Relaxed surfaces of Co2Al (P-3m1)

Miller indices refer to the conventional cell with roughly a = 4.0 Å, c = 4.9 Å. A slab's termination, or an adsorbate's site, needn't be the most stable one. Unless it was free, the lattice is the bulk crystal's, which may come from another functional.

A (11-20) slab (12 Al and 24 Co atoms, net moment 33.3 μB), relaxed in r2SCAN:
36
Lattice="4.9179 0 0 0 6.9584 0 0 0 24.0636" pbc="T T F"
Al 3.321 1.2 6.964
Co 2.459 3.479 7.038
Al 1.597 5.758 6.964
Co 0.838 1.188 7.075
Co 0 3.479 7.148
Co 4.08 5.77 7.075
Co 0 0 8.96
Co 2.459 0 9.012
Al 1.651 2.328 9.025
Al 3.267 4.631 9.025
Co 4.132 2.303 9.069
Co 0.786 4.655 9.069
Al 3.271 1.146 11.03
Co 0.781 1.166 11.03
Co 0 3.479 11.041
Co 2.459 3.479 11.029
Al 1.647 5.813 11.03
Co 4.137 5.793 11.03
Co 0 0 13.022
Co 2.459 0 13.034
Al 1.647 2.333 13.034
Co 4.137 2.313 13.034
Co 0.781 4.645 13.034
Al 3.271 4.625 13.034
Co 0.786 1.176 14.995
Al 3.267 1.152 15.039
Al 1.651 5.807 15.039
Co 4.132 5.782 14.995
Co 0 3.479 15.104
Co 2.459 3.479 15.052
Co 0 0 16.916
Co 2.459 0 17.025
Co 4.08 2.291 16.988
Co 0.838 4.667 16.988
Al 1.597 2.279 17.1
Al 3.321 4.679 17.1

A (01-12) slab (12 Al and 24 Co atoms, net moment 33.9 μB), relaxed in r2SCAN:
36
Lattice="4.0175 0 0 0 8.5209 0 0 0 24.1262" pbc="T T F"
Al 2.009 2.892 6.974
Al 2.009 8.497 6.969
Co 0 1.403 7.096
Co 0 4.352 7.062
Co 0 7.042 7.098
Co 2.009 5.656 7.221
Al 0 2.842 9.028
Co 0 8.515 8.998
Co 2.009 1.404 9.068
Co 2.009 4.23 9.106
Al 0 5.685 9.078
Co 2.009 7.166 9.055
Co 0 1.448 11.019
Al 2.009 0.011 11.069
Co 2.009 2.823 11.061
Co 0 4.243 11.093
Al 2.009 5.697 11.068
Co 0 7.113 11.055
Co 2.009 4.281 13.034
Co 2.009 1.411 13.071
Al 0 2.826 13.058
Co 0 5.701 13.065
Co 2.009 7.076 13.107
Al 0 8.513 13.057
Al 2.009 2.839 15.049
Co 0 4.294 15.02
Co 2.009 0.009 15.128
Co 0 1.358 15.071
Al 2.009 5.681 15.098
Co 0 7.119 15.058
Co 0 2.868 16.905
Co 2.009 1.482 17.028
Co 2.009 7.121 17.03
Co 2.009 4.172 17.064
Al 0 0.027 17.157
Al 0 5.632 17.152

A (0001) slab (12 Al and 24 Co atoms, net moment 35.5 μB), relaxed in r2SCAN:
36
Lattice="4.0175 0 0 0 6.9584 0 0 0 28.7738" pbc="T T F"
Co 0 0.04 7.275
Al 2.009 5.633 7.814
Al 0 2.452 7.855
Co 2.009 1.115 8.632
Co 0 4.675 8.736
Co 2.009 3.458 9.344
Co 0 0.011 9.566
Co 0 2.333 10.272
Co 2.009 5.79 10.286
Al 2.009 1.165 11.092
Al 0 4.637 11.123
Co 2.009 3.478 11.88
Co 0 0.002 11.958
Al 0 2.327 12.738
Al 2.009 5.79 12.742
Co 2.009 1.159 13.604
Co 0 4.638 13.612
Co 0 0.003 14.409
Co 2.009 3.476 14.364
Co 0 2.32 15.169
Co 2.009 5.8 15.161
Al 2.009 1.152 16.036
Al 0 4.648 16.032
Co 2.009 3.477 16.816
Co 0 0.002 16.894
Al 0 2.314 17.682
Al 2.009 5.801 17.651
Co 2.009 1.146 18.502
Co 0 4.648 18.488
Co 2.009 3.469 19.208
Co 0 0.021 19.43
Co 2.009 5.762 20.038
Co 0 2.364 20.142
Al 2.009 1.028 20.918
Al 0 4.805 20.96
Co 2.009 3.439 21.498

A (10-10) slab (6 Al and 12 Co atoms, net moment 17.1 μB), relaxed in r2SCAN:
18
Lattice="4.0175 0 0 0 4.9179 0 0 0 23.2979" pbc="T T F"
Al 0 1.593 7.078
Co 0 4.072 7.174
Co 2.009 0.067 8.128
Co 2.009 2.549 8.111
Co 0 0.781 9.371
Al 0 3.266 9.382
Al 2.009 1.659 10.466
Co 2.009 4.147 10.492
Co 0 0 11.649
Co 0 2.459 11.649
Co 2.009 0.77 12.806
Al 2.009 3.259 12.832
Al 0 1.652 13.916
Co 0 4.136 13.927
Co 2.009 2.369 15.186
Co 2.009 4.851 15.17
Co 0 0.846 16.124
Al 0 3.325 16.22
